Relaxed structures: Al4HfZr2C6

One point defect at a time was put into Al4HfZr2C6: C vacancy (next to 3 Al and 3 Zr); Al-on-Hf antisite; Zr interstitial. The perfect cell has 52 atoms. Its lattice was held, and the atoms relaxed.

Al4HfZr2C6 (R-3m), relaxed in PBEsol:
{"group": "R-3m", "cell": {"a": 3.318, "c": 48.792}, "sites": [["Al", "6c", 0, 0, 0.1477], ["Al", "6c", 0, 0, 0.2321], ["C", "6c", 0, 0, 0.0829], ["C", "6c", 0, 0, 0.1923], ["C", "6c", 0, 0, 0.3063], ["Hf", "3a", 0, 0, 0], ["Zr", "6c", 0, 0, 0.3877]]}

A neutral C vacancy (next to 3 Al and 3 Zr) in Al4HfZr2C6 (R-3m), 52-atom cell, relaxed in r2SCAN:
{"group": "R3m", "cell": {"a": 6.663, "c": 49.042}, "sites": [["Al", "3a", 0, 0, 0.2684], ["Al", "3a", 0, 0, 0.3521], ["Al", "3a", 0, 0, 0.6473], ["Al", "3a", 0, 0, 0.7312], ["Al", "9b", 0.0003, 0.5002, 0.2683], ["Al", "9b", 0.0022, 0.5011, 0.3513], ["Al", "9b", 0.0269, 0.5134, 0.731], ["Al", "9b", 0.1669, 0.3338, 0.9807], ["C", "3a", 0, 0, 0.1939], ["C", "3a", 0, 0, 0.308], ["C", "3a", 0, 0, 0.5837], ["C", "3a", 0, 0, 0.6919], ["C", "3a", 0, 0, 0.8055], ["C", "9b", 0.0008, 0.5004, 0.6922], ["C", "9b", 0.0025, 0.5013, 0.4168], ["C", "9b", 0.1667, 0.3335, 0.9169], ["C", "9b", 0.1668, 0.3336, 0.6412], ["C", "9b", 0.167, 0.334, 0.5272], ["C", "9b", 0.1671, 0.3342, 0.1394], ["Hf", "3a", 0, 0, 0.4999], ["Hf", "9b", 0.167, 0.3339, 0.8339], ["Zr", "3a", 0, 0, 0.1134], ["Zr", "3a", 0, 0, 0.8882], ["Zr", "9b", 0, 0.5, 0.8881], ["Zr", "9b", 0.1708, 0.3416, 0.4461]]}

A neutral C vacancy (next to 3 Al and 3 Zr) in Al4HfZr2C6 (R-3m), 52-atom cell, relaxed in PBEsol:
{"group": "R3m", "cell": {"a": 6.636, "c": 48.792}, "sites": [["Al", "3a", 0, 0, 0.1478], ["Al", "3a", 0, 0, 0.2322], ["Al", "3a", 0, 0, 0.7682], ["Al", "3a", 0, 0, 0.8529], ["Al", "9b", 0.0003, 0.5001, 0.8529], ["Al", "9b", 0.1669, 0.3338, 0.5656], ["Al", "9b", 0.1676, 0.3352, 0.4817], ["Al", "9b", 0.1787, 0.3573, 0.1017], ["C", "3a", 0, 0, 0.1922], ["C", "3a", 0, 0, 0.3062], ["C", "3a", 0, 0, 0.6943], ["C", "3a", 0, 0, 0.8079], ["C", "3a", 0, 0, 0.9168], ["C", "9b", 0.0001, 0.5001, 0.9169], ["C", "9b", 0.0002, 0.5001, 0.1923], ["C", "9b", 0.0006, 0.5003, 0.3062], ["C", "9b", 0.001, 0.5005, 0.6938], ["C", "9b", 0.167, 0.334, 0.1409], ["C", "9b", 0.1681, 0.3362, 0.416], ["Hf", "3a", 0, 0, 0.0001], ["Hf", "9b", 0.0005, 0.5003, 0.9995], ["Zr", "3a", 0, 0, 0.3864], ["Zr", "3a", 0, 0, 0.6122], ["Zr", "9b", 0.0086, 0.5043, 0.3869], ["Zr", "9b", 0.1667, 0.3335, 0.9456]]}

A neutral Al-on-Hf antisite in Al4HfZr2C6 (R-3m), 52-atom cell, relaxed in r2SCAN:
{"group": "R-3m", "cell": {"a": 6.663, "c": 49.042}, "sites": [["Al", "3a", 0, 0, 0], ["Al", "6c", 0, 0, 0.1479], ["Al", "6c", 0, 0, 0.232], ["Al", "18h", 0.0001, 0.5, 0.8522], ["Al", "18h", 0.0005, 0.5002, 0.232], ["C", "6c", 0, 0, 0.083], ["C", "6c", 0, 0, 0.1922], ["C", "6c", 0, 0, 0.3066], ["C", "18h", 0.0001, 0.5001, 0.8078], ["C", "18h", 0.0005, 0.5002, 0.6936], ["C", "18h", 0.0005, 0.5002, 0.9169], ["Hf", "9e", 0, 0.5, 0], ["Zr", "6c", 0, 0, 0.3875], ["Zr", "18h", 0.0024, 0.5012, 0.6126]]}

A neutral Al-on-Hf antisite in Al4HfZr2C6 (R-3m), 52-atom cell, relaxed in PBEsol:
{"group": "R-3m", "cell": {"a": 6.636, "c": 48.792}, "sites": [["Al", "3a", 0, 0, 0], ["Al", "6c", 0, 0, 0.1477], ["Al", "6c", 0, 0, 0.2325], ["Al", "18h", 0, 0.5, 0.8525], ["Al", "18h", 0.0003, 0.5001, 0.2325], ["C", "6c", 0, 0, 0.0825], ["C", "6c", 0, 0, 0.1924], ["C", "6c", 0, 0, 0.3066], ["C", "18h", 0.0001, 0.5001, 0.8076], ["C", "18h", 0.0005, 0.5002, 0.9174], ["C", "18h", 0.0005, 0.5002, 0.6934], ["Hf", "9e", 0, 0.5, 0], ["Zr", "6c", 0, 0, 0.3873], ["Zr", "18h", 0.0021, 0.5011, 0.6128]]}

A neutral Zr interstitial in Al4HfZr2C6 (R-3m), 52-atom cell, relaxed in r2SCAN:
{"group": "R3m", "cell": {"a": 6.663, "c": 49.042}, "sites": [["Al", "3a", 0, 0, 0.1507], ["Al", "3a", 0, 0, 0.233], ["Al", "3a", 0, 0, 0.7666], ["Al", "3a", 0, 0, 0.8657], ["Al", "9b", 0.0103, 0.5051, 0.2338], ["Al", "9b", 0.0407, 0.5203, 0.7638], ["Al", "9b", 0.1669, 0.3338, 0.1913], ["Al", "9b", 0.1835, 0.367, 0.4866], ["C", "3a", 0, 0, 0.0796], ["C", "3a", 0, 0, 0.1926], ["C", "3a", 0, 0, 0.3046], ["C", "3a", 0, 0, 0.6921], ["C", "3a", 0, 0, 0.8057], ["C", "3a", 0, 0, 0.9123], ["C", "9b", 0.0011, 0.5006, 0.915], ["C", "9b", 0.0084, 0.5042, 0.0837], ["C", "9b", 0.1667, 0.3335, 0.0256], ["C", "9b", 0.167, 0.334, 0.5269], ["C", "9b", 0.1671, 0.3341, 0.6381], ["C", "9b", 0.1678, 0.3356, 0.1403], ["Hf", "3a", 0, 0, 0.9984], ["Hf", "9b", 0.0015, 0.5008, 0.9986], ["Zr", "3a", 0, 0, 0.3856], ["Zr", "3a", 0, 0, 0.4546], ["Zr", "3a", 0, 0, 0.613], ["Zr", "9b", 0.0043, 0.5021, 0.3841], ["Zr", "9b", 0.1676, 0.3351, 0.9456]]}

A neutral Zr interstitial in Al4HfZr2C6 (R-3m), 52-atom cell, relaxed in PBEsol:
{"group": "R3m", "cell": {"a": 6.636, "c": 48.792}, "sites": [["Al", "3a", 0, 0, 0.1342], ["Al", "3a", 0, 0, 0.234], ["Al", "3a", 0, 0, 0.7665], ["Al", "3a", 0, 0, 0.8495], ["Al", "9b", 0.0005, 0.5002, 0.1418], ["Al", "9b", 0.0327, 0.5163, 0.847], ["Al", "9b", 0.1718, 0.3436, 0.0991], ["Al", "9b", 0.1874, 0.3748, 0.5699], ["C", "3a", 0, 0, 0.0871], ["C", "3a", 0, 0, 0.1947], ["C", "3a", 0, 0, 0.3081], ["C", "3a", 0, 0, 0.6952], ["C", "3a", 0, 0, 0.8072], ["C", "3a", 0, 0, 0.9214], ["C", "9b", 0.0003, 0.5001, 0.3078], ["C", "9b", 0.0007, 0.5003, 0.8063], ["C", "9b", 0.0008, 0.5004, 0.6951], ["C", "9b", 0.0023, 0.5012, 0.1933], ["C", "9b", 0.1673, 0.3346, 0.4177], ["C", "9b", 0.1711, 0.3423, 0.2501], ["Hf", "3a", 0, 0, 0.0016], ["Hf", "9b", 0.1675, 0.3349, 0.3347], ["Zr", "3a", 0, 0, 0.3868], ["Zr", "3a", 0, 0, 0.5458], ["Zr", "3a", 0, 0, 0.6146], ["Zr", "9b", 0.0015, 0.5008, 0.3875], ["Zr", "9b", 0.169, 0.3379, 0.9493]]}
